Relaxed structures from a DFT study of W((CH3)3CN)2 adsorbed on Si-terminated tetragonal WSi2(112)

They can include metastable forms and reference structures, such as a clean host or a free molecule. Learned potentials proposed many of the starting structures, and made any amorphous part.

A slab (C8H18N2Si80W33), relaxed in rev-vdW-DF2 with the first 64 atoms held:
141
Lattice="12.8777 0 0 -0.055 12.8776 0 0 0 27.5" pbc="T T F"
Si 3.079 3.092 6
Si 9.518 3.092 6
Si 6.285 6.311 6
Si 12.723 6.311 6
Si 3.051 9.531 6
Si 9.49 9.531 6
Si 6.257 12.75 6
Si 12.696 12.75 6
Si 5.51 2.3 6.67
Si 11.949 2.3 6.67
Si 2.277 5.519 6.67
Si 8.715 5.519 6.67
Si 5.482 8.739 6.67
Si 11.921 8.739 6.67
Si 2.249 11.958 6.67
Si 8.688 11.958 6.67
W 1.479 1.485 7.322
W 7.918 1.485 7.322
W 4.685 4.705 7.322
W 11.123 4.705 7.322
W 1.451 7.924 7.322
W 7.89 7.924 7.322
W 4.657 11.144 7.322
W 11.096 11.144 7.322
Si 3.887 0.671 7.973
Si 10.326 0.671 7.973
Si 0.654 3.89 7.973
Si 7.093 3.89 7.973
Si 3.86 7.109 7.973
Si 10.299 7.109 7.973
Si 0.626 10.329 7.973
Si 7.065 10.329 7.973
Si 3.085 3.098 8.643
Si 9.524 3.098 8.643
Si 6.29 6.317 8.643
Si 12.729 6.317 8.643
Si 3.057 9.537 8.643
Si 9.496 9.537 8.643
Si 6.263 12.756 8.643
Si 12.702 12.756 8.643
W 5.493 2.283 9.294
W 11.932 2.283 9.294
W 2.26 5.503 9.294
W 8.699 5.503 9.294
W 5.465 8.722 9.294
W 11.904 8.722 9.294
W 2.232 11.941 9.294
W 8.671 11.941 9.294
Si 1.462 1.469 9.946
Si 7.901 1.469 9.946
Si 4.668 4.688 9.946
Si 11.107 4.688 9.946
Si 1.435 7.907 9.946
Si 7.874 7.907 9.946
Si 4.64 11.127 9.946
Si 11.079 11.127 9.946
Si 3.893 0.676 10.616
Si 10.332 0.676 10.616
Si 0.66 3.896 10.616
Si 7.099 3.896 10.616
Si 3.866 7.115 10.616
Si 10.304 7.115 10.616
Si 0.632 10.335 10.616
Si 7.071 10.335 10.616
W 3.076 3.086 11.253
W 9.521 3.085 11.263
W 6.282 6.306 11.306
W 12.731 6.309 11.284
W 3.046 9.537 11.264
W 9.49 9.529 11.269
W 12.691 12.748 11.267
W 6.256 12.756 11.285
Si 5.498 2.305 11.856
Si 11.937 2.301 11.876
Si 2.28 5.508 11.893
Si 8.718 5.51 11.891
Si 5.467 8.736 11.871
Si 11.918 8.739 11.877
Si 2.24 11.955 11.876
Si 8.684 11.962 11.878
Si 4.664 4.671 12.632
Si 1.448 1.437 12.736
Si 7.894 7.907 12.724
Si 7.908 1.467 12.783
Si 11.101 4.672 12.788
Si 1.45 7.892 12.757
Si 4.635 11.109 12.764
Si 11.083 11.115 12.758
W 3.9 0.703 13.172
W 10.352 0.711 13.188
W 0.688 3.912 13.186
W 7.117 3.906 13.17
W 3.895 7.118 13.165
W 10.331 7.146 13.18
W 0.663 10.358 13.185
W 7.099 10.364 13.184
Si 3.038 3.026 13.875
Si 9.511 3.08 13.884
Si 12.726 6.28 13.897
Si 3.065 9.474 13.885
Si 9.5 9.495 13.888
Si 6.257 12.716 13.886
Si 12.705 12.706 13.888
Si 6.288 6.258 14.017
Si 5.686 8.667 14.339
Si 5.676 2.202 14.421
Si 12.149 2.217 14.375
Si 8.831 5.522 14.404
Si 12.096 8.68 14.379
Si 2.442 11.894 14.381
Si 8.881 11.887 14.38
Si 2.385 5.435 14.459
W 4.685 4.823 15.389
N 5.42 3.036 15.959
H 3.335 8.209 16.531
H 7.278 1.121 16.648
H 5.64 0.407 16.808
N 4.609 5.836 16.835
H 5.829 8.216 17.081
C 6.352 1.124 17.246
C 5.748 2.531 17.328
H 2.25 7.046 17.333
H 7.71 3.463 17.401
C 3.143 7.675 17.472
H 3.733 1.779 17.651
C 4.352 6.812 17.866
C 6.773 3.468 17.98
H 6.397 4.498 18.014
C 5.61 7.686 18.022
C 4.441 2.469 18.134
H 3.974 3.46 18.19
H 6.606 0.771 18.257
H 6.484 7.069 18.278
H 2.933 8.412 18.261
H 5.458 8.435 18.813
H 6.993 3.134 19.005
H 3.151 5.461 19.089
H 4.639 2.11 19.156
C 4.049 6.087 19.19
H 4.89 5.451 19.498
H 3.867 6.829 19.982

A slab (C8H18N2Si80W33), relaxed in rev-vdW-DF2 with the first 64 atoms held:
141
Lattice="12.8777 0 0 -0.055 12.8776 0 0 0 27.5" pbc="T T F"
Si 3.079 3.092 6
Si 9.518 3.092 6
Si 6.285 6.311 6
Si 12.723 6.311 6
Si 3.051 9.531 6
Si 9.49 9.531 6
Si 6.257 12.75 6
Si 12.696 12.75 6
Si 5.51 2.3 6.67
Si 11.949 2.3 6.67
Si 2.277 5.519 6.67
Si 8.715 5.519 6.67
Si 5.482 8.739 6.67
Si 11.921 8.739 6.67
Si 2.249 11.958 6.67
Si 8.688 11.958 6.67
W 1.479 1.485 7.322
W 7.918 1.485 7.322
W 4.685 4.705 7.322
W 11.123 4.705 7.322
W 1.451 7.924 7.322
W 7.89 7.924 7.322
W 4.657 11.144 7.322
W 11.096 11.144 7.322
Si 3.887 0.671 7.973
Si 10.326 0.671 7.973
Si 0.654 3.89 7.973
Si 7.093 3.89 7.973
Si 3.86 7.109 7.973
Si 10.299 7.109 7.973
Si 0.626 10.329 7.973
Si 7.065 10.329 7.973
Si 3.085 3.098 8.643
Si 9.524 3.098 8.643
Si 6.29 6.317 8.643
Si 12.729 6.317 8.643
Si 3.057 9.537 8.643
Si 9.496 9.537 8.643
Si 6.263 12.756 8.643
Si 12.702 12.756 8.643
W 5.493 2.283 9.294
W 11.932 2.283 9.294
W 2.26 5.503 9.294
W 8.699 5.503 9.294
W 5.465 8.722 9.294
W 11.904 8.722 9.294
W 2.232 11.941 9.294
W 8.671 11.941 9.294
Si 1.462 1.469 9.946
Si 7.901 1.469 9.946
Si 4.668 4.688 9.946
Si 11.107 4.688 9.946
Si 1.435 7.907 9.946
Si 7.874 7.907 9.946
Si 4.64 11.127 9.946
Si 11.079 11.127 9.946
Si 3.893 0.676 10.616
Si 10.332 0.676 10.616
Si 0.66 3.896 10.616
Si 7.099 3.896 10.616
Si 3.866 7.115 10.616
Si 10.304 7.115 10.616
Si 0.632 10.335 10.616
Si 7.071 10.335 10.616
W 3.072 3.088 11.307
W 9.524 3.094 11.299
W 6.281 6.308 11.274
W 12.716 6.316 11.259
W 3.054 9.536 11.297
W 9.484 9.525 11.269
W 6.263 12.744 11.261
W 12.696 12.751 11.269
Si 5.51 2.291 11.884
Si 11.963 2.281 11.86
Si 2.265 5.52 11.885
Si 8.712 5.514 11.884
Si 5.477 8.734 11.884
Si 11.92 8.729 11.876
Si 8.683 11.949 11.875
Si 2.229 11.974 11.858
Si 1.457 1.465 12.641
Si 4.666 4.693 12.721
Si 7.871 7.907 12.742
Si 4.649 11.123 12.746
Si 11.052 11.107 12.744
Si 7.881 1.456 12.766
Si 11.101 4.699 12.759
Si 1.415 7.896 12.786
W 3.915 0.685 13.152
W 10.357 0.688 13.178
W 0.666 3.917 13.154
W 7.114 3.924 13.19
W 3.894 7.131 13.188
W 10.335 7.133 13.188
W 0.649 10.362 13.176
W 7.089 10.364 13.189
Si 9.451 3.086 13.904
Si 6.265 6.302 13.888
Si 12.72 6.305 13.875
Si 3.046 9.481 13.905
Si 9.464 9.532 13.894
Si 12.654 12.71 13.897
Si 6.223 12.76 13.878
Si 3.027 3.05 14.019
Si 5.479 2.425 14.39
Si 11.801 2.508 14.404
Si 2.323 5.561 14.392
Si 8.686 5.663 14.394
Si 5.575 8.753 14.399
Si 11.899 8.883 14.384
Si 2.434 11.856 14.404
Si 8.667 12.1 14.383
W 1.398 1.409 15.212
N 12.722 2.352 15.938
N 2.23 12.727 15.976
H 11.755 4.879 16.348
H 4.28 10.967 16.345
H 10.424 3.748 16.726
H 4.82 12.593 16.84
H 1.88 10.211 16.899
C 11.397 4.13 17.071
C 4.178 11.744 17.12
C 12.413 2.994 17.245
H 1.195 4.394 17.173
C 2.717 12.197 17.274
H 10.895 1.506 17.705
C 1.826 11.006 17.659
H 0.775 11.321 17.745
C 0.836 3.575 17.815
H 1.627 2.813 17.872
H 11.238 4.634 18.037
H 3.307 1.278 18.052
H 4.541 11.325 18.07
C 11.811 1.915 18.158
C 2.703 0.405 18.347
H 12.513 1.083 18.307
H 1.667 0.724 18.523
H 2.152 10.587 18.622
H 0.673 3.97 18.83
H 11.555 2.344 19.139
H 3.103 0.022 19.298

A slab (C8H18N2Si80W33), relaxed in rev-vdW-DF2 with the first 64 atoms held:
141
Lattice="12.8777 0 0 -0.055 12.8776 0 0 0 27.5" pbc="T T F"
Si 3.079 3.092 6
Si 9.518 3.092 6
Si 6.285 6.311 6
Si 12.723 6.311 6
Si 3.051 9.531 6
Si 9.49 9.531 6
Si 6.257 12.75 6
Si 12.696 12.75 6
Si 5.51 2.3 6.67
Si 11.949 2.3 6.67
Si 2.277 5.519 6.67
Si 8.715 5.519 6.67
Si 5.482 8.739 6.67
Si 11.921 8.739 6.67
Si 2.249 11.958 6.67
Si 8.688 11.958 6.67
W 1.479 1.485 7.322
W 7.918 1.485 7.322
W 4.685 4.705 7.322
W 11.123 4.705 7.322
W 1.451 7.924 7.322
W 7.89 7.924 7.322
W 4.657 11.144 7.322
W 11.096 11.144 7.322
Si 3.887 0.671 7.973
Si 10.326 0.671 7.973
Si 0.654 3.89 7.973
Si 7.093 3.89 7.973
Si 3.86 7.109 7.973
Si 10.299 7.109 7.973
Si 0.626 10.329 7.973
Si 7.065 10.329 7.973
Si 3.085 3.098 8.643
Si 9.524 3.098 8.643
Si 6.29 6.317 8.643
Si 12.729 6.317 8.643
Si 3.057 9.537 8.643
Si 9.496 9.537 8.643
Si 6.263 12.756 8.643
Si 12.702 12.756 8.643
W 5.493 2.283 9.294
W 11.932 2.283 9.294
W 2.26 5.503 9.294
W 8.699 5.503 9.294
W 5.465 8.722 9.294
W 11.904 8.722 9.294
W 2.232 11.941 9.294
W 8.671 11.941 9.294
Si 1.462 1.469 9.946
Si 7.901 1.469 9.946
Si 4.668 4.688 9.946
Si 11.107 4.688 9.946
Si 1.435 7.907 9.946
Si 7.874 7.907 9.946
Si 4.64 11.127 9.946
Si 11.079 11.127 9.946
Si 3.893 0.676 10.616
Si 10.332 0.676 10.616
Si 0.66 3.896 10.616
Si 7.099 3.896 10.616
Si 3.866 7.115 10.616
Si 10.304 7.115 10.616
Si 0.632 10.335 10.616
Si 7.071 10.335 10.616
W 3.079 3.087 11.26
W 9.512 3.1 11.269
W 6.289 6.31 11.271
W 12.719 6.308 11.252
W 3.028 9.527 11.32
W 9.497 9.525 11.274
W 6.261 12.745 11.261
W 12.695 12.758 11.267
Si 5.51 2.298 11.875
Si 11.937 2.299 11.888
Si 2.273 5.509 11.882
Si 8.712 5.516 11.878
Si 5.47 8.745 11.895
Si 11.905 8.742 11.868
Si 2.274 11.931 11.894
Si 8.683 11.958 11.88
Si 1.473 1.509 12.644
Si 11.085 4.691 12.747
Si 1.453 7.887 12.699
Si 7.87 7.912 12.736
Si 7.893 1.45 12.755
Si 4.673 4.663 12.752
Si 11.069 11.102 12.784
Si 4.583 11.095 12.884
W 3.913 0.706 13.183
W 10.353 0.715 13.179
W 0.693 3.905 13.182
W 7.123 3.927 13.196
W 3.892 7.114 13.168
W 10.333 7.142 13.194
W 7.106 10.357 13.171
W 0.638 10.383 13.254
Si 12.769 6.236 13.818
Si 12.621 12.804 13.838
Si 3.088 3.043 13.873
Si 9.47 3.1 13.885
Si 6.258 6.321 13.883
Si 9.497 9.504 13.899
Si 6.253 12.694 13.871
Si 3.134 9.388 14.131
Si 5.678 2.221 14.371
Si 11.818 2.55 14.414
Si 2.512 5.396 14.405
Si 8.683 5.683 14.383
Si 5.55 8.809 14.41
Si 8.848 11.905 14.394
Si 12.216 8.496 14.483
Si 2.021 12.405 14.485
W 1.233 10.055 15.636
N 12.83 8.676 16.157
N 1.899 11.759 16.188
H 1.985 1.606 16.425
H 11.44 6.28 16.426
H 4.212 0.346 16.543
H 0.279 6.056 16.883
H 10.249 8.445 16.986
C 12.2 6.508 17.189
H 0.55 0.944 17.252
C 1.644 1.047 17.312
C 12.35 8.021 17.399
C 2.263 12.547 17.39
C 3.791 12.694 17.434
H 4.272 11.705 17.469
C 10.992 8.633 17.777
H 11.083 9.721 17.916
H 11.881 6.036 18.131
H 1.892 1.641 18.204
H 1.486 7.893 18.211
H 4.142 0.388 18.327
C 0.496 8.272 18.51
H 0.686 11.653 18.596
C 1.777 11.801 18.634
H 10.62 8.188 18.712
H 0.577 9.344 18.733
H 2.271 10.821 18.716
H 0.193 7.757 19.434
H 2.013 12.377 19.541

A slab (C8H18N2Si80W33), relaxed in rev-vdW-DF2 with the first 64 atoms held:
141
Lattice="12.8777 0 0 -0.055 12.8776 0 0 0 27.5" pbc="T T F"
Si 3.079 3.092 6
Si 9.518 3.092 6
Si 6.285 6.311 6
Si 12.723 6.311 6
Si 3.051 9.531 6
Si 9.49 9.531 6
Si 6.257 12.75 6
Si 12.696 12.75 6
Si 5.51 2.3 6.67
Si 11.949 2.3 6.67
Si 2.277 5.519 6.67
Si 8.715 5.519 6.67
Si 5.482 8.739 6.67
Si 11.921 8.739 6.67
Si 2.249 11.958 6.67
Si 8.688 11.958 6.67
W 1.479 1.485 7.322
W 7.918 1.485 7.322
W 4.685 4.705 7.322
W 11.123 4.705 7.322
W 1.451 7.924 7.322
W 7.89 7.924 7.322
W 4.657 11.144 7.322
W 11.096 11.144 7.322
Si 3.887 0.671 7.973
Si 10.326 0.671 7.973
Si 0.654 3.89 7.973
Si 7.093 3.89 7.973
Si 3.86 7.109 7.973
Si 10.299 7.109 7.973
Si 0.626 10.329 7.973
Si 7.065 10.329 7.973
Si 3.085 3.098 8.643
Si 9.524 3.098 8.643
Si 6.29 6.317 8.643
Si 12.729 6.317 8.643
Si 3.057 9.537 8.643
Si 9.496 9.537 8.643
Si 6.263 12.756 8.643
Si 12.702 12.756 8.643
W 5.493 2.283 9.294
W 11.932 2.283 9.294
W 2.26 5.503 9.294
W 8.699 5.503 9.294
W 5.465 8.722 9.294
W 11.904 8.722 9.294
W 2.232 11.941 9.294
W 8.671 11.941 9.294
Si 1.462 1.469 9.946
Si 7.901 1.469 9.946
Si 4.668 4.688 9.946
Si 11.107 4.688 9.946
Si 1.435 7.907 9.946
Si 7.874 7.907 9.946
Si 4.64 11.127 9.946
Si 11.079 11.127 9.946
Si 3.893 0.676 10.616
Si 10.332 0.676 10.616
Si 0.66 3.896 10.616
Si 7.099 3.896 10.616
Si 3.866 7.115 10.616
Si 10.304 7.115 10.616
Si 0.632 10.335 10.616
Si 7.071 10.335 10.616
W 3.073 3.09 11.27
W 9.52 3.105 11.297
W 6.287 6.309 11.268
W 12.713 6.312 11.268
W 3.056 9.528 11.289
W 9.496 9.506 11.312
W 12.698 12.748 11.271
W 6.246 12.756 11.256
Si 5.494 2.291 11.875
Si 11.947 2.302 11.886
Si 2.271 5.518 11.877
Si 8.695 5.538 11.872
Si 5.481 8.729 11.867
Si 11.906 8.72 11.902
Si 2.248 11.956 11.884
Si 8.68 11.956 11.889
Si 7.879 7.9 12.584
Si 7.877 1.444 12.74
Si 1.473 1.456 12.737
Si 11.122 4.68 12.75
Si 11.095 11.123 12.742
Si 4.659 4.671 12.755
Si 1.433 7.895 12.758
Si 4.646 11.114 12.766
W 3.921 0.698 13.189
W 10.367 0.695 13.174
W 0.685 3.929 13.182
W 7.099 3.907 13.169
W 3.884 7.141 13.189
W 7.082 10.345 13.162
W 0.653 10.365 13.174
W 10.317 7.149 13.287
Si 9.52 2.936 13.911
Si 3.086 3.058 13.889
Si 6.285 6.308 13.914
Si 12.743 6.294 13.864
Si 3.025 9.505 13.903
Si 6.271 12.704 13.874
Si 12.705 12.699 13.887
Si 9.473 9.578 13.969
Si 8.974 5.163 14.3
Si 12.23 2.17 14.393
Si 5.645 2.268 14.388
Si 2.464 5.46 14.39
Si 12.139 8.703 14.419
Si 2.412 11.908 14.399
Si 8.838 11.959 14.411
Si 5.484 8.768 14.47
W 7.832 8.007 15.084
N 9.302 6.508 15.355
N 6.265 8.668 16.079
H 4.625 10.824 16.334
H 11.086 4.702 16.408
H 11.945 6.267 16.411
H 10.739 8.398 16.739
C 9.798 6.428 16.77
H 6.27 11.3 16.831
C 11.133 5.695 16.883
H 3.733 8.505 16.965
H 8.995 8.444 17.131
C 5.384 10.716 17.125
H 8.659 4.621 17.219
C 9.936 7.866 17.274
C 5.755 9.242 17.343
H 7.741 6.126 17.466
C 8.734 5.661 17.575
C 4.509 8.437 17.744
H 11.391 5.554 17.944
H 4.762 7.374 17.876
H 4.972 11.144 18.052
H 7.691 9.76 18.202
H 10.143 7.896 18.355
C 6.808 9.15 18.449
H 8.999 5.64 18.643
H 7.124 8.11 18.614
H 4.09 8.822 18.686
H 6.391 9.533 19.392
